Relaxed structures: amorphous SiO2/HfO2 with an oxide layer of 50% Ga and 50% Ho

Each slab has the added oxide between SiO2 below and HfO2 above. Learned potentials melted, quenched and relaxed it. DFT then relaxed only its middle, for up to 12 steps.

A slab (Ga4Hf24Ho4O108Si24), relaxed in r2SCAN:
164
Lattice="10.5 0 0 0 10.5 0 0 0 29" pbc="T T F"
O 2.996 5.014 5.093
O 5.246 6.572 5.434
O 5.366 3.873 5.494
Si 4.455 5.193 5.796
O 7.318 8.254 6.029
O 0.257 4.085 6.058
O 7.016 1.911 6.233
Si 1.819 4.564 6.161
O 10.146 8.079 6.383
Si 5.887 7.631 6.519
O 3.101 0.407 6.614
O 2.465 3.141 6.682
Si 5.922 2.995 6.754
O 1.563 6.036 6.824
O 4.772 8.794 6.771
Si 8.675 8.676 6.866
O 8.685 10.321 6.915
O 2.119 8.527 7.2
Si 8.118 1.306 7.267
Si 0.922 7.451 7.263
Si 3.418 9.474 7.347
Si 3.167 1.871 7.362
O 9.255 2.443 7.378
O 4.739 2.2 7.51
Si 10.026 3.853 7.511
O 4.248 5.209 7.454
O 6.521 4.073 7.845
O 9.201 5.213 7.911
O 6.17 6.789 7.892
O 8.483 7.932 8.292
Si 5.619 5.339 8.364
O 7.323 1.287 8.681
O 0.644 3.569 8.665
O 2.486 1.594 8.818
Si 9.276 6.598 8.81
O 0.328 7.123 8.757
O 3.622 9.763 8.95
Si 2.44 0.184 9.589
O 0.989 10.05 9.635
O 5.278 5.359 9.92
Si 6.866 1.306 10.196
Si 1.061 3.715 10.259
O 8.727 6.354 10.317
O 6.676 2.896 10.493
O 5.498 0.588 10.637
O 2.456 4.461 10.565
O 10.292 4.459 11.01
O 2.928 0.314 11.142
O 1.015 2.307 11.134
O 8.025 0.746 11.184
Ga 4.043 5.074 11.203
Si 9.125 5.393 11.544
Si 4.441 0.017 11.722
Ho 0.752 9.604 11.656
O 4.591 8.901 11.796
Si 6.639 3.494 11.962
O 7.754 4.698 12.125
O 2.05 8.04 12.117
O 9.402 8.809 12.183
O 5.234 4.145 12.407
O 4.17 6.431 12.546
Si 3.556 7.951 12.618
Si 8.139 1.183 12.745
Si 0.613 2.151 12.703
O 9.527 2.014 12.866
O 9.653 6.257 12.862
O 7.023 2.357 13.055
O 4.398 0.657 13.189
Si 8.854 7.803 13.248
O 1.226 0.751 13.296
O 7.323 7.399 13.365
O 1.039 3.502 13.51
O 8.019 0.018 13.801
Ho 6.032 5.824 13.811
O 3.553 8.54 14.168
Ho 2.919 0.289 14.62
O 3.224 4.237 14.783
Ga 9.902 6.008 14.835
O 9.576 7.85 14.768
Si 1.678 3.833 14.955
O 8.462 4.979 15.164
O 6.079 4.191 15.597
O 5.228 6.641 15.647
O 0.827 5.099 15.669
Ho 8.695 0.013 15.761
O 1.642 2.43 15.803
Ga 4.432 3.394 15.808
O 4.322 1.552 15.9
Ga 4.166 8.205 15.885
O 9.448 2.008 16.03
O 5.545 9.581 16.033
O 6.913 1.485 16.186
Hf 7.99 3.41 16.235
O 2.578 9.321 16.423
Si 5.563 0.66 16.487
Hf 5.749 5.67 17.398
O 10.275 0.051 17.513
Hf 0.543 2.075 17.486
O 4.29 4.213 17.501
O 7.812 9.852 17.587
O 9.716 3.845 17.668
O 2.052 7.028 17.707
O 10.117 7.357 17.742
O 4.627 7.555 17.765
Hf 1.131 8.961 17.803
O 7.237 4.309 17.977
O 5.222 0.352 18.074
Hf 0.745 5.509 18.136
O 1.699 3.66 18.243
O 7.147 7.038 18.198
O 2.093 0.947 18.263
Hf 6.179 8.906 18.324
Hf 8.759 0.202 19.223
O 7.604 1.843 19.18
Hf 3.587 0.324 19.305
Hf 8.59 3.513 19.342
Hf 3.404 3.944 19.297
Hf 3.332 7.256 19.328
Hf 8.82 7.469 19.285
O 2.312 9.04 19.383
O 10.093 2.021 19.619
O 4.761 5.589 19.619
O 2.115 5.6 19.707
O 9.767 5.577 19.693
O 10.099 9.065 19.729
O 4.29 2.169 19.798
O 4.772 9.028 19.83
O 7.516 9.076 19.843
O 3.57 0.332 21.424
O 8.821 0.332 21.414
O 3.571 3.81 21.423
O 8.822 3.809 21.415
O 3.584 7.32 21.419
O 8.835 7.32 21.41
O 0.851 0.322 21.62
O 6.099 0.322 21.619
O 0.851 3.815 21.621
O 6.1 3.815 21.619
O 0.862 7.319 21.61
O 6.11 7.32 21.607
Hf 4.983 2.069 21.91
Hf 10.235 2.068 21.904
Hf 4.995 5.568 21.901
Hf 10.247 5.567 21.897
Hf 4.995 9.07 21.903
Hf 10.247 9.069 21.895
Hf 2.325 0.32 23.011
Hf 7.578 0.321 23.002
Hf 2.326 3.815 23.01
Hf 7.578 3.815 23.003
Hf 2.333 7.317 23.004
Hf 7.584 7.318 22.995
O 1.177 2.068 23.433
O 3.621 2.071 23.392
O 6.43 2.07 23.432
O 8.871 2.07 23.383
O 1.188 5.572 23.428
O 3.629 5.568 23.374
O 6.439 5.573 23.424
O 8.879 5.567 23.365
O 1.187 9.065 23.426
O 3.629 9.071 23.375
O 6.441 9.066 23.425
O 8.88 9.072 23.364

A slab (Ga4Hf24Ho4O108Si24), relaxed in r2SCAN:
164
Lattice="10.5 0 0 0 10.5 0 0 0 29" pbc="T T F"
O 10.183 8.895 5.181
O 0.717 1.18 5.404
O 10.373 3.712 5.53
O 9.416 6.224 5.452
O 7.665 4.291 5.802
O 4.187 0.811 5.899
O 5.076 3.48 5.944
Si 9.2 7.764 5.947
Si 0.645 10.102 5.876
O 7.568 8.087 6.001
O 2.205 9.547 6.032
O 2.51 2.918 6.081
Si 9.216 4.729 6.106
Si 0.905 2.618 6.207
O 4.89 8.663 6.354
Si 3.995 2.358 6.473
Si 6.223 4.49 6.55
O 5.842 6.102 6.511
Si 3.746 9.859 6.573
Si 6.169 7.696 6.81
O 10.27 10.38 7.21
O 9.73 7.758 7.482
O 9.373 4.705 7.736
O 0.59 2.769 7.827
O 4.166 2.169 8.093
O 6.368 3.982 8.078
Si 9.988 9.17 8.223
O 3.679 10.112 8.193
O 6.127 0.39 8.375
O 6.428 7.874 8.433
Si 10.389 3.931 8.749
O 3.969 5.037 8.83
O 0.977 9.071 8.844
Si 4.596 0.791 8.856
O 1.149 4.939 8.921
O 8.571 9.499 8.9
Si 5.459 4.546 9.301
Si 7.499 0.154 9.38
Si 2.545 5.177 9.646
O 8.373 1.462 9.791
O 6.192 5.757 10.026
Si 6.439 7.343 9.964
O 2.383 6.752 10.055
O 9.849 3.515 10.164
Si 1.433 8.124 10.174
O 3.994 1.179 10.318
O 5.328 3.423 10.507
O 7.885 7.546 10.596
O 2.734 3.82 10.65
O 0.007 7.635 10.808
O 6.811 10.217 10.796
Si 3.901 2.716 10.921
O 5.235 8.03 10.861
Si 9.045 2.384 10.996
O 2.258 9.119 11.085
Si 9.126 7.744 11.635
O 7.958 3.099 11.903
O 10.113 1.61 11.973
O 8.923 9.338 12.135
Si 7.439 9.949 12.276
Si 5.011 8.331 12.436
O 4.114 2.317 12.467
Ho 2.288 10.335 12.722
O 8.947 6.726 12.838
Ho 6.239 2.991 12.997
O 6.581 8.655 12.974
O 4.372 7.033 13.149
O 4.307 9.633 13.1
O 7.058 0.689 13.241
O 3.315 4.602 13.518
Ga 10.473 1.914 13.728
O 1.815 1.821 13.836
O 0.915 9.274 13.848
O 5.951 5.083 13.882
Si 4.438 5.638 13.953
Ga 3.277 2.879 14.133
Ho 7.671 6.994 14.495
O 5.071 2.226 14.819
O 9.867 0.564 14.898
Ho 5.806 10.234 14.885
O 9.622 3.046 14.954
Si 10.329 9.438 15.013
O 8.997 8.542 15.101
O 5.944 8.126 15.505
O 3.937 5.931 15.579
O 1.236 5.202 15.726
O 8.116 5.401 15.964
O 3.164 3.457 16.128
Ga 8.975 1.652 16.181
Hf 9.901 4.644 16.245
O 7.445 0.588 16.31
Si 2.695 5.029 16.382
O 4.399 0.245 16.485
O 0.568 9.384 16.466
Ga 4.903 7.21 16.64
Hf 4.769 2.253 16.824
O 9.057 3.233 17.459
O 6.237 3.396 17.595
O 3.634 8.059 17.62
O 6.012 6.239 17.826
O 9.552 0.872 17.905
O 2.703 5.548 17.878
O 9.532 5.723 18.032
Hf 7.55 4.888 18.073
Hf 7.672 10.257 18.206
O 2.394 0.352 18.299
O 5.858 0.932 18.261
Hf 0.539 9.902 18.312
O 6.226 8.914 18.518
Hf 4.277 9.903 18.468
O 4.028 2.818 18.777
O 9.103 8.879 18.758
O 1.041 8.188 19.138
O 0.821 3.101 19.234
Hf 2.644 6.911 19.385
Hf 9.552 2.292 19.49
Hf 9.761 7.044 19.508
Hf 2.393 1.928 19.591
Hf 5.987 2.33 19.618
Hf 5.775 7.25 19.635
O 7.744 3.475 19.688
O 7.756 0.85 19.94
O 7.708 6.247 19.878
O 4.103 8.444 19.955
O 0.564 0.7 20.059
O 4.239 0.727 20.133
O 0.853 5.949 20.105
O 4.336 5.879 20.062
O 2.501 1.915 21.679
O 6 1.912 21.68
O 9.506 1.917 21.681
O 2.499 7.165 21.677
O 6.003 7.161 21.675
O 9.511 7.167 21.678
O 2.497 4.637 21.876
O 5.999 4.635 21.872
O 9.501 4.638 21.872
O 2.501 9.888 21.879
O 6 9.885 21.873
O 9.502 9.887 21.878
Hf 0.751 0.503 22.165
Hf 4.25 0.501 22.164
Hf 7.75 0.499 22.165
Hf 4.248 5.749 22.158
Hf 7.749 5.75 22.16
Hf 0.749 5.754 22.162
Hf 2.496 3.164 23.264
Hf 5.997 3.163 23.264
Hf 9.5 3.166 23.265
Hf 2.501 8.413 23.264
Hf 6 8.411 23.262
Hf 9.503 8.415 23.266
O 0.75 1.873 23.637
O 4.248 1.868 23.637
O 7.746 1.868 23.636
O 0.75 7.121 23.638
O 4.252 7.116 23.631
O 7.751 7.118 23.631
O 0.746 4.315 23.691
O 4.249 4.309 23.686
O 7.748 4.31 23.687
O 0.752 9.563 23.694
O 4.252 9.558 23.689
O 7.749 9.559 23.69

A slab (Ga4Hf24Ho4O108Si24), relaxed in r2SCAN:
164
Lattice="10.5 0 0 0 10.5 0 0 0 29" pbc="T T F"
O 1.71 0.561 5.309
O 2.025 3.406 5.436
O 8.828 3.955 5.747
O 2.77 6.049 5.699
O 9.518 6.581 5.689
O 4.935 7.755 5.812
O 2.35 8.626 5.817
O 10.242 9.147 5.783
Si 1.447 2 6.03
O 10.325 1.927 6.153
Si 1.227 9.735 6.152
O 7.623 1.511 6.257
Si 3.375 7.465 6.267
Si 2.111 4.739 6.413
O 7.717 8.217 6.363
Si 8.882 2.516 6.524
Si 9.522 5.212 6.531
Si 9.323 7.994 6.471
Si 6.15 8.318 6.783
O 0.576 4.932 6.911
O 5.924 9.937 6.876
Si 6.875 0.625 7.424
O 2.175 1.933 7.487
O 3.033 4.495 7.708
O 1.116 10.161 7.742
O 8.635 5.38 7.899
O 3.365 7.484 7.893
O 9.944 7.774 7.977
O 8.842 2.826 8.122
O 5.944 7.46 8.163
O 8.086 10.448 8.269
O 5.98 1.523 8.416
Si 1.67 0.915 8.639
Si 8.258 4.146 8.874
Si 4.543 7.228 8.982
O 6.67 3.954 9.097
O 0.2 1.268 9.3
Si 3.309 4.684 9.272
Si 9.307 0.325 9.425
O 4.542 5.7 9.403
O 3.155 0.847 9.456
Si 4.864 1.077 9.619
Si 9.832 7.85 9.578
O 4.102 3.396 9.805
O 9.96 9.414 9.834
O 5.363 10.106 10.002
O 0.617 7.145 10.214
Si 5.668 3.534 10.323
O 9.071 4.164 10.257
O 2.086 5.058 10.26
O 4.155 7.966 10.34
O 8.464 7.399 10.351
O 5.611 1.976 10.813
O 8.749 0.684 10.935
Si 1.262 6.085 11.234
Si 4.938 9.099 11.194
O 6.051 4.569 11.477
O 6.333 8.466 11.702
Si 9.608 4.042 11.761
Si 7.774 7.804 11.788
O 0.036 5.331 12.019
O 0.094 2.793 12.096
O 0.611 10.103 12.102
Si 9.542 10.331 12.114
O 4.018 9.653 12.35
O 2.029 6.707 12.502
O 8.75 8.937 12.518
O 7.576 6.441 12.635
O 8.343 4.012 12.772
Si 6.964 4.929 12.764
O 9.441 0.963 13.432
Ho 2.23 9.863 13.406
Si 0.257 2.06 13.527
O 1.706 1.45 13.906
O 6.061 4.575 14.008
Ga 1.395 6.254 14.185
O 1.42 8.102 14.724
O 0.08 3.088 14.773
O 10.123 5.944 15.021
O 6.602 10.373 14.967
O 2.469 5.197 15.126
Hf 8.319 0.61 15.224
O 7.53 7.813 15.173
O 7.906 2.58 15.344
Ga 6.21 3.458 15.424
O 9.844 9.739 15.402
O 4.361 7.339 15.485
Ho 2.473 3.184 15.583
Hf 9.412 7.829 15.558
O 4.569 2.682 15.737
O 3.689 9.924 15.665
Hf 5.868 8.657 15.806
Ga 2.83 8.319 15.86
Hf 9.243 4.177 15.978
O 7.304 4.799 16.295
O 8.746 0.515 17.256
Ho 4.275 0.851 17.293
Ho 3.924 5.958 17.251
O 2.059 1.586 17.367
O 9.957 2.808 17.406
O 2.359 7.555 17.451
O 8.941 7.655 17.46
O 5.951 9.861 17.514
O 2.792 4.128 17.623
O 5.92 7.362 17.576
O 6.142 1.947 17.749
Hf 0.213 0.912 17.814
O 9.309 5.142 17.773
Hf 7.385 5.864 18.077
O 5.502 4.853 18.274
Ga 7.325 0.636 18.409
O 0.491 9.641 18.695
O 3.848 9.715 18.977
Hf 2.184 3.082 19.148
Hf 2.293 8.393 19.248
Hf 5.684 8.593 19.188
Hf 5.973 3.221 19.279
Hf 9.522 3.674 19.266
Hf 9.332 8.42 19.257
O 7.581 9.631 19.45
O 7.629 4.465 19.527
O 0.461 1.806 19.588
O 4.072 2.264 19.58
O 0.779 4.393 19.617
O 4.019 7.183 19.618
O 7.702 1.948 19.725
O 7.585 7.153 19.709
O 0.526 7.336 19.761
O 9.315 3.102 21.348
O 2.33 8.346 21.349
O 9.32 8.348 21.344
O 2.321 3.098 21.354
O 5.821 3.105 21.359
O 5.837 8.353 21.353
O 2.328 0.571 21.541
O 5.826 0.575 21.549
O 9.323 0.574 21.538
O 9.325 5.819 21.546
O 2.326 5.819 21.55
O 5.825 5.825 21.556
Hf 0.574 1.686 21.827
Hf 4.076 1.689 21.84
Hf 7.574 1.693 21.833
Hf 0.575 6.932 21.831
Hf 4.076 6.937 21.838
Hf 7.578 6.941 21.835
Hf 2.322 4.348 22.942
Hf 9.322 4.349 22.938
Hf 5.823 4.355 22.946
Hf 2.328 9.6 22.932
Hf 5.831 9.603 22.938
Hf 9.326 9.601 22.928
O 0.567 3.052 23.303
O 4.069 3.055 23.316
O 7.574 3.06 23.311
O 0.576 8.305 23.297
O 4.081 8.306 23.308
O 7.586 8.309 23.31
O 0.577 0.246 23.353
O 4.076 0.246 23.362
O 7.579 0.253 23.36
O 0.573 5.496 23.365
O 4.07 5.498 23.37
O 7.575 5.503 23.367

A slab (Ga4Hf24Ho4O108Si24), relaxed in r2SCAN:
164
Lattice="10.5 0 0 0 10.5 0 0 0 29" pbc="T T F"
O 8.546 9.016 5.173
O 9.991 1.163 5.37
O 8.214 6.169 5.403
O 1.482 3.083 5.798
O 9.409 3.753 5.816
Si 7.879 7.685 5.937
Si 9.007 10.452 5.925
O 6.736 4.058 5.999
O 7.59 0.715 6.141
O 2.165 5.665 6.082
O 6.249 7.796 6.092
Si 10.462 2.546 6.159
Si 8.198 4.75 6.246
O 4.088 3.887 6.419
O 3.49 7.952 6.386
Si 2.477 4.132 6.567
O 5.176 10.099 6.608
Si 4.969 8.501 6.83
Si 5.566 3.624 7.047
Si 2.273 7.023 6.98
O 0.841 7.789 7.029
Si 6.334 0.602 7.16
O 9.816 9.944 7.25
O 5.664 2.043 7.36
O 8.616 7.689 7.374
O 10.492 2.224 7.742
Si 10.016 8.405 7.751
O 8.33 4.993 7.863
O 2.137 4.033 8.151
O 5.89 4.426 8.446
O 4.992 8.235 8.419
O 6.987 0.029 8.525
O 2.608 6.528 8.505
Si 7.31 4.896 9.127
Si 10.232 1.528 9.209
Si 2.499 5.12 9.325
O 10.047 8.479 9.359
O 0.802 0.353 9.6
O 8.837 0.903 9.813
Si 5.468 8.722 9.941
O 7.155 6.204 10.043
Si 7.293 0.365 10.068
O 10.382 2.858 10.142
O 7.809 3.692 10.133
O 3.674 4.437 10.138
O 4.457 9.959 10.273
O 1.315 5.539 10.354
Si 0.363 9.429 10.384
O 6.923 9.297 10.509
O 1.734 8.597 10.63
O 6.413 1.454 10.82
O 5.134 7.469 10.947
Ho 5.127 3.233 11.037
Si 9.186 3.504 11.001
Ga 3.014 9.64 11.171
Si 6.276 6.394 11.443
O 9.605 4.975 11.506
Si 0.679 5.287 11.779
O 10.214 9.825 11.802
O 5.779 4.973 11.945
O 9.132 2.61 12.377
O 1.33 3.881 12.412
O 2.569 0.107 12.611
O 7.091 7.051 12.685
O 3.735 2.786 12.781
O 0.803 6.374 12.96
Ho 0.467 0.405 13.398
Si 2.407 3.442 13.522
Ga 3.542 1.14 13.781
Si 8.934 3.077 13.93
O 5.958 8.995 13.986
O 7.324 3.2 14.069
Si 6.858 7.598 14.182
O 5.554 1.13 14.27
O 1.94 2.062 14.327
O 9.77 4.293 14.542
Ga 0.672 5.487 14.543
O 2.449 4.684 14.61
O 9.478 1.687 14.663
O 8.351 7.875 14.798
Si 6.139 2.574 14.964
Si 5.358 10.095 14.981
O 4.858 3.493 15.077
O 3.715 10.225 15.127
O 6.004 6.678 15.219
O 0.669 9.726 15.255
Ho 4.436 5.35 15.799
O 0.683 6.652 15.956
Hf 9.844 8.319 15.987
Ga 9.621 1.196 16.389
O 6.751 2.297 16.405
O 6.036 10.014 16.384
O 8.884 10.046 16.547
Ho 2.196 10.032 16.927
O 0.679 1.395 17.364
O 3.065 4.814 17.631
O 5.721 4.979 17.64
O 3.237 7.917 17.562
O 3.218 1.478 17.711
O 8.57 7.91 17.738
O 0.663 8.436 17.718
O 0.573 4.658 17.806
O 8.601 1.584 17.913
Hf 1.605 6.523 17.904
Hf 7.294 9.991 17.877
O 8.236 4.752 17.968
Hf 1.801 3.033 18.098
Hf 7.06 3.036 18.227
Hf 7.05 6.517 18.322
O 6.098 8.43 18.461
O 6.163 0.924 18.735
Hf 4.365 4.827 19.299
Hf 4.286 8.114 19.305
Hf 4.357 1.361 19.355
Hf 9.694 4.727 19.364
Hf 9.851 8.392 19.39
Hf 9.853 1.212 19.487
O 5.502 3.167 19.498
O 0.298 6.55 19.456
O 0.414 2.929 19.586
O 0.436 10.089 19.632
O 5.541 6.419 19.706
O 3.529 9.979 19.679
O 8.37 9.959 19.74
O 3.012 3.083 19.775
O 2.97 6.489 19.751
O 8.342 3.038 19.903
O 8.295 6.475 19.887
O 4.223 1.256 21.486
O 9.475 1.258 21.495
O 4.221 4.76 21.488
O 9.472 4.761 21.495
O 4.223 8.259 21.487
O 9.474 8.257 21.494
O 1.695 1.263 21.686
O 6.947 1.265 21.686
O 1.694 4.763 21.683
O 6.946 4.764 21.686
O 1.696 8.262 21.685
O 6.948 8.264 21.688
Hf 2.809 3.014 21.971
Hf 8.061 3.014 21.978
Hf 2.81 6.513 21.971
Hf 8.062 6.514 21.98
Hf 2.811 10.013 21.972
Hf 8.063 10.014 21.979
Hf 0.227 1.262 23.078
Hf 5.474 1.262 23.072
Hf 0.227 4.762 23.077
Hf 5.474 4.763 23.072
Hf 0.227 8.262 23.077
Hf 5.474 8.263 23.073
O 4.179 3.011 23.442
O 4.181 6.514 23.443
O 4.181 10.011 23.444
O 1.372 3.014 23.499
O 6.62 3.013 23.5
O 9.431 3.014 23.451
O 1.374 6.512 23.498
O 6.621 6.513 23.5
O 9.432 6.514 23.453
O 1.373 10.014 23.498
O 6.621 10.015 23.499
O 9.433 10.01 23.452

A slab (Ga4Hf24Ho4O108Si24), relaxed in r2SCAN:
164
Lattice="10.5 0 0 0 10.5 0 0 0 29" pbc="T T F"
O 1.194 2.421 5.227
O 9.444 0.815 5.586
O 1.853 4.984 5.609
O 3.773 2.955 5.652
O 1.628 7.661 5.704
Si 2.246 3.444 5.944
O 3.962 6.274 5.931
O 5.391 8.342 5.86
O 7.312 9.922 5.885
O 5.031 0.62 6
Si 0.433 1.247 6.048
O 1.341 10.381 6.005
O 9.752 8.802 6.175
Si 2.404 6.354 6.299
O 6.418 5.698 6.431
Si 0.856 8.887 6.443
Si 8.786 10.09 6.438
Si 5.823 9.786 6.474
Si 4.861 2.137 6.559
O 6.269 3.005 6.571
Si 5.295 6.881 6.574
Si 6.443 4.4 7.424
O 2.088 3.343 7.543
O 0.125 1.775 7.552
O 2.34 6.485 7.928
O 1.108 8.76 8.04
O 4.353 1.982 8.11
O 5.719 9.681 8.103
O 8.699 10.322 8.053
O 5.27 7.155 8.176
O 5.158 4.375 8.419
Si 0.986 2.712 8.532
O 7.704 4.504 8.455
Si 1.553 7.498 8.942
Si 5.941 8.342 9.032
O 0.121 3.906 9.179
O 7.562 8.272 9.225
Si 4.823 3.004 9.265
Si 8.965 4.028 9.492
Si 8.344 9.693 9.467
O 1.443 1.826 9.776
O 0.531 6.673 9.858
O 2.605 8.263 9.917
O 6.092 2.475 10.072
O 8.628 2.576 10.116
O 7.432 0.223 10.305
O 3.645 3.002 10.347
O 9.719 9.462 10.266
O 5.391 8.603 10.537
O 9.037 5.146 10.662
Si 7.361 1.773 10.763
Si 2.598 1.881 10.885
O 2.966 0.285 10.969
Si 10.221 6.119 11.167
Si 2.512 9.261 11.17
O 9.482 7.375 11.838
Si 9.923 8.918 11.77
O 1.095 8.973 11.944
Si 5.188 8.973 12.121
O 2.235 2.451 12.32
O 3.543 8.592 12.253
O 7.327 1.888 12.365
O 0.727 5.573 12.351
O 5.383 10.415 12.73
O 9.137 9.644 12.915
O 5.923 7.869 13.069
O 10.405 1.367 13.491
Ga 8.754 2.087 13.503
O 3.63 4.526 13.518
Ho 2.199 7.217 13.578
Si 2.706 3.165 13.697
O 8.907 3.841 13.823
Ga 0.056 4.592 13.879
Ho 5.794 1.246 14.407
O 1.388 3.566 14.527
O 3.603 2.125 14.589
Si 5.5 7.522 14.598
Hf 10.13 10.264 14.563
O 0.943 8.641 14.66
O 6.334 3.323 14.844
O 9.682 5.945 14.831
O 5.924 5.994 14.845
O 3.921 7.909 14.802
Ga 4.904 4.417 14.851
O 8.068 1.053 15.017
O 1.804 6.214 15.371
O 9.092 8.855 15.608
Ho 7.888 4.822 15.658
O 6.06 8.482 15.802
Hf 10.424 7.31 15.946
O 4.892 0.402 16.336
O 10.388 0.735 16.431
O 4.02 4.175 16.508
Hf 3.862 9.148 16.621
Ga 7.67 8.55 16.672
Ho 2.869 2.144 16.827
O 2.188 10.241 16.893
Hf 8.441 1.623 17.033
O 9.202 3.416 16.974
O 8.392 6.881 17.048
Hf 2.509 5.5 17.141
O 1.473 3.795 17.391
O 6.553 5.139 17.416
O 3.482 7.339 17.481
O 6.628 2.261 17.6
O 0.752 6.555 17.591
Si 0.805 0.217 17.71
O 7.614 10.034 17.765
Hf 5.598 0.625 18.421
Hf 5.349 3.919 18.434
O 1.336 1.525 18.515
O 4.245 2.121 18.524
O 4.49 9.381 18.504
O 10.489 9.573 18.474
Hf 0.011 3.359 18.764
O 9.286 1.452 18.894
O 3.908 5.361 18.895
Hf 7.534 6.16 18.931
O 9.26 5.083 19.09
Hf 4.054 7.31 19.447
Hf 0.136 6.625 19.473
O 6.109 7.516 19.503
O 8.887 7.852 19.588
Hf 8.759 9.977 19.58
O 6.565 4.575 19.846
O 1.125 4.707 19.812
O 6.921 0.63 19.882
O 1.878 7.705 19.852
O 5.221 2.763 21.473
O 10.471 2.764 21.472
O 5.219 6.266 21.472
O 10.469 6.266 21.471
O 5.219 9.764 21.471
O 10.47 9.767 21.47
O 2.499 2.757 21.668
O 7.748 2.759 21.669
O 2.498 6.256 21.667
O 7.748 6.256 21.67
O 2.498 9.757 21.668
O 7.748 9.757 21.667
Hf 1.385 1.007 21.956
Hf 6.635 1.007 21.955
Hf 1.385 4.507 21.956
Hf 6.635 4.509 21.957
Hf 1.386 8.008 21.954
Hf 6.635 8.007 21.956
Hf 3.971 2.756 23.058
Hf 9.222 2.758 23.058
Hf 3.97 6.257 23.057
Hf 9.222 6.257 23.056
Hf 3.971 9.756 23.056
Hf 9.221 9.757 23.056
O 0.017 1.012 23.429
O 5.267 1.009 23.428
O 0.017 4.513 23.426
O 5.266 4.511 23.429
O 0.017 8.012 23.427
O 5.266 8.012 23.429
O 2.826 1.006 23.482
O 8.076 1.007 23.48
O 2.825 4.506 23.482
O 8.076 4.507 23.485
O 2.826 8.006 23.48
O 8.077 8.007 23.481

A slab (Ga4Hf24Ho4O108Si24), relaxed in r2SCAN:
164
Lattice="10.5 0 0 0 10.5 0 0 0 29" pbc="T T F"
O 4.05 3.231 5.431
O 6.595 4.036 5.504
O 1.349 4.02 5.684
O 7.47 6.649 5.695
O 6.12 1.372 5.841
O 5.039 7.69 5.85
O 3.249 5.728 5.914
Si 5.555 2.891 6.016
O 9.084 4.483 6.103
O 6.96 9.418 6.051
Si 2.902 4.169 6.164
Si 7.578 5.099 6.268
Si 6.583 7.89 6.331
O 8.576 0.774 6.523
Si 0.034 3.964 6.668
Si 3.808 7.034 6.678
Si 7.029 0.372 6.777
O 2.605 8.134 6.788
O 0.534 10.145 7.02
O 0.008 2.388 7.056
Si 9.966 0.881 7.333
O 5.448 2.96 7.623
Si 1.488 8.949 7.674
O 2.979 3.756 7.755
O 6.995 5.216 7.804
O 0.316 5.029 7.86
O 6.71 7.757 7.955
O 4.504 6.445 8.052
O 0.514 7.755 8.23
O 6.599 0.377 8.402
Si 6.077 6.374 8.522
Si 4.164 3.02 8.579
O 2.411 9.719 8.76
O 9.461 0.794 8.862
Si 0.559 6.25 8.871
O 3.743 1.508 8.988
Si 7.935 0.547 9.537
Si 2.897 0.404 9.749
O 4.543 3.829 9.887
O 1.773 6.038 9.914
O 9.735 6.328 9.895
O 6.057 6.066 10.092
O 7.753 2.02 10.199
O 1.697 1.132 10.539
O 8.051 9.918 10.67
O 8.196 4.393 10.834
Si 5.096 4.991 10.806
O 3.906 10.228 10.825
O 10.326 2.823 11.088
Si 8.68 2.879 11.226
Si 8.884 5.806 11.175
Si 2.378 6.53 11.335
O 2.456 8.14 11.332
O 3.808 5.804 11.359
Si 1.168 2.146 11.705
O 7.889 6.85 11.936
Si 3.422 9.249 11.994
O 5.653 4.271 12.147
O 2.367 3.162 12.195
O 9.858 5.377 12.422
Ho 8.357 9.036 12.606
O 8.301 2.432 12.709
O 4.67 8.487 12.677
O 1.691 6.174 12.778
O 0.666 1.135 12.925
Ga 3.835 3.941 13.006
O 2.772 10.125 13.179
O 6.405 10.433 13.287
Si 0.175 6.349 13.388
O 10.208 7.906 13.459
Ho 6.554 5.826 13.697
O 4.335 5.551 13.843
Si 5.636 9.127 13.815
Ho 6.72 2.066 13.949
Si 1.655 0.47 14.014
O 6.79 8.002 14.052
O 4.685 2.845 14.264
O 9.079 10.137 14.597
O 2.296 1.682 14.83
O 7.63 4.381 14.936
O 10.416 5.925 14.961
O 1.284 9.976 15.242
O 4.834 9.184 15.251
O 2.255 7.718 15.449
O 2.579 4.479 15.543
Hf 3.548 6.222 15.525
Ho 0.039 8.228 15.733
O 6.891 0.857 15.799
Hf 3.451 2.755 15.891
Ga 9.151 4.839 15.869
Si 8.198 10.332 15.901
O 5.596 6.232 16.076
Ga 3.04 9.312 16.072
O 7.972 8.784 16.406
Hf 6.087 8.201 16.888
O 10.217 3.882 17.05
O 8.288 6.033 17.147
O 3.191 0.356 17.204
O 5.116 2.978 17.176
O 8.698 0.515 17.305
O 3.104 5.957 17.482
O 4.092 8.369 17.476
O 0.333 6.759 17.645
O 2.373 2.947 17.73
O 7.682 3.237 17.65
Hf 6.573 4.974 17.674
Hf 6.703 1.448 17.875
Hf 1.36 4.934 17.872
O 0.637 9.87 18.025
Ga 1.588 1.035 18.145
O 6.02 9.936 18.076
O 6.053 7.011 18.501
Hf 9.293 6.535 18.947
O 0.087 1.701 19.013
Hf 9.294 3.242 18.97
Hf 4.162 10.13 18.992
Hf 9.499 10.302 19.041
Hf 4.001 3.119 19.086
O 5.192 4.764 19.099
Hf 4.084 6.686 19.056
O 5.254 1.495 19.274
O 0.035 4.851 19.393
O 8.681 8.437 19.356
O 8.054 1.416 19.519
O 7.958 4.974 19.474
O 2.804 1.214 19.577
O 2.713 4.872 19.575
O 3.128 8.431 19.654
O 4.033 3.15 21.194
O 9.282 3.151 21.188
O 4.03 6.648 21.187
O 9.28 6.65 21.182
O 4.035 10.154 21.193
O 9.284 10.155 21.186
O 6.752 3.148 21.386
O 1.502 3.151 21.387
O 6.75 6.65 21.376
O 1.499 6.651 21.376
O 6.752 10.149 21.383
O 1.505 10.153 21.387
Hf 2.619 1.403 21.677
Hf 7.868 1.4 21.671
Hf 2.616 4.902 21.671
Hf 7.866 4.9 21.665
Hf 2.616 8.4 21.669
Hf 7.866 8.399 21.663
Hf 5.28 3.149 22.779
Hf 0.027 3.151 22.776
Hf 5.279 6.648 22.771
Hf 0.027 6.65 22.768
Hf 0.03 10.15 22.774
Hf 5.281 10.147 22.778
O 9.231 1.403 23.148
O 3.981 4.903 23.148
O 9.229 4.906 23.144
O 3.982 8.399 23.143
O 9.231 8.401 23.139
O 1.173 1.401 23.201
O 3.982 1.403 23.157
O 6.425 1.397 23.197
O 1.172 4.903 23.195
O 6.424 4.901 23.193
O 1.174 8.398 23.193
O 6.426 8.396 23.193
